Relaxed structures from a DFT study of a free-standing 0.67 nm thick (110) film of W (Im-3m); 3 atomic layers, with 7 Cl atoms/nm² adsorbed in an ordered layer on the top face

They can include metastable forms, forms that only their symmetry keeps from distorting, and reference structures, such as a clean host or a free molecule. Many lattices were held, and may come from another functional.

A film (1 Cl and 6 W atoms), relaxed in PBEsol:
7
Lattice="1.8318 2.5906 0 -3.6637 2.5906 0 0 0 19.5" pbc="T T F"
W -0.908 2.593 7.524
W -3.657 2.594 7.576
W -1.823 1.298 9.725
W -2.739 3.889 9.674
W -0.911 2.598 11.809
W -3.653 2.595 11.992
Cl -0.014 0.026 14.271

A film (1 Cl and 6 W atoms), relaxed in PBEsol:
7
Lattice="1.8318 2.5906 0 -3.6637 2.5906 0 0 0 19.5" pbc="T T F"
W -0.981 2.601 7.565
W 1.754 2.61 7.598
W 0.863 1.297 9.732
W -0.057 3.89 9.743
W -0.997 2.612 11.875
W -1.814 5.132 11.958
Cl 0.197 1.768 13.807

A film (1 Cl and 6 W atoms), relaxed in r2SCAN:
7
Lattice="1.8318 2.5906 0 -3.6637 2.5906 0 0 0 19.5" pbc="T T F"
W -0.979 2.6 7.539
W 1.757 2.608 7.563
W 0.863 1.297 9.724
W -0.056 3.889 9.737
W -1.002 2.615 11.884
W -1.806 5.127 11.976
Cl 0.187 1.775 13.856
